Relaxed structures from a DFT study of Ga on Se's site in free-standing monolayer GaSe

They can include metastable forms and reference structures, such as a clean host or a free molecule. Learned potentials proposed many of the starting structures, and made any amorphous part.

A slab (Ga73Se71, charge -2, net moment 1 μB), relaxed in rev-vdW-DF2:
144
Lattice="22.7553 0 0 -11.3777 19.7067 0 0 0 21" pbc="T T F"
Se 7.576 2.187 7.914
Se 11.378 2.184 7.888
Se 15.179 2.187 7.913
Se 5.666 5.461 7.927
Se 9.475 5.471 7.89
Se 13.281 5.471 7.89
Se 17.09 5.461 7.926
Se -3.786 8.753 7.913
Se 3.786 8.753 7.913
Se 7.579 8.754 7.89
Se 11.378 8.759 7.88
Se 15.176 8.754 7.89
Se -5.684 12.046 7.888
Se -1.894 12.039 7.906
Se 1.894 12.039 7.906
Se 5.684 12.046 7.888
Se 9.482 12.05 7.89
Se 13.273 12.05 7.89
Se -7.587 15.337 7.913
Se -3.795 15.331 7.906
Se 0 15.328 7.903
Se 3.795 15.331 7.906
Se 7.588 15.337 7.913
Se 11.378 15.354 7.926
Se -1.901 18.612 7.907
Se 1.901 18.612 7.906
Se 3.767 2.183 7.975
Se 18.989 2.182 7.975
Se -1.877 5.456 7.973
Se 1.878 5.455 7.976
Se 0 8.738 7.952
Se -9.49 18.639 7.978
Se -5.707 18.623 7.952
Se 5.707 18.623 7.952
Se 9.49 18.638 7.975
Se 0 2.191 8.188
Ga 7.577 0.002 9.099
Ga 11.378 0 9.075
Ga 15.177 0.003 9.098
Ga 5.66 3.263 9.115
Ga 9.477 3.277 9.069
Ga 13.278 3.277 9.068
Ga 17.096 3.262 9.113
Ga -3.758 6.555 9.114
Ga 3.76 6.556 9.115
Ga 7.566 6.558 9.073
Ga 11.378 6.565 9.057
Ga 15.189 6.558 9.073
Ga -1.894 9.846 9.098
Ga 1.895 9.846 9.099
Ga -5.681 9.854 9.068
Ga 5.68 9.853 9.069
Ga 9.478 9.856 9.057
Ga 13.278 9.855 9.057
Ga -7.581 13.145 9.068
Ga -3.792 13.138 9.075
Ga 0 13.136 9.08
Ga 3.792 13.138 9.075
Ga 7.581 13.145 9.068
Ga 11.378 13.159 9.073
Ga -5.694 16.428 9.098
Ga -1.899 16.424 9.08
Ga 1.898 16.424 9.08
Ga 5.694 16.428 9.097
Ga -9.477 16.459 9.114
Ga 9.477 16.459 9.114
Ga 3.766 0.015 9.168
Ga 18.99 0.015 9.167
Ga -0.001 6.539 9.168
Ga 1.928 3.302 9.372
Ga 20.828 3.304 9.372
Ga 11.375 19.675 9.376
Ga 11.378 -0.001 11.534
Ga 9.493 3.278 11.525
Ga 13.264 3.278 11.524
Ga 7.575 6.563 11.53
Ga 11.378 6.568 11.515
Ga 15.181 6.563 11.53
Ga -5.689 9.866 11.524
Ga 5.688 9.866 11.525
Ga 9.481 9.854 11.514
Ga 13.275 9.854 11.514
Ga -7.574 13.132 11.524
Ga -3.792 13.138 11.534
Ga 0 13.139 11.538
Ga 3.792 13.139 11.534
Ga 7.574 13.132 11.524
Ga 11.378 13.15 11.53
Ga -1.895 16.422 11.538
Ga 1.895 16.422 11.538
Ga 3.78 0.008 11.637
Ga 7.591 0.002 11.556
Ga 15.164 0.002 11.555
Ga 18.977 0.007 11.636
Ga 5.697 3.263 11.57
Ga 17.059 3.262 11.569
Ga -3.777 6.586 11.57
Ga 0 6.553 11.637
Ga 3.777 6.587 11.571
Ga -1.901 9.858 11.556
Ga 1.901 9.858 11.556
Ga -9.458 16.425 11.57
Ga -5.687 16.416 11.556
Ga 5.688 16.416 11.555
Ga 9.459 16.425 11.57
Ga -0.002 0.095 11.896
Ga -1.814 3.238 11.891
Ga 1.816 3.235 11.891
Se 7.639 2.193 12.727
Se 11.378 2.189 12.71
Se 15.117 2.193 12.726
Se 5.702 5.483 12.723
Se 9.489 5.477 12.695
Se 13.267 5.477 12.695
Se 17.053 5.482 12.721
Se -3.822 8.803 12.726
Se 0 8.804 12.741
Se 3.822 8.804 12.728
Se 7.591 8.764 12.695
Se 11.378 8.759 12.689
Se 15.164 8.764 12.695
Se -5.688 12.044 12.71
Se 5.688 12.043 12.71
Se 9.48 12.035 12.695
Se 13.276 12.035 12.695
Se -1.897 12.059 12.718
Se 1.897 12.059 12.718
Se -7.561 15.279 12.727
Se -3.779 15.318 12.718
Se 0 15.328 12.713
Se 3.779 15.319 12.718
Se 7.561 15.279 12.726
Se 11.378 15.311 12.723
Se -5.649 18.589 12.742
Se -1.882 18.605 12.718
Se 1.882 18.605 12.718
Se 5.649 18.59 12.74
Se 3.932 2.17 12.841
Se 18.826 2.169 12.839
Se -1.948 5.604 12.841
Se 1.947 5.602 12.839
Se -9.395 18.503 12.839
Se 9.394 18.501 12.841
Ga 0 2.192 13.12
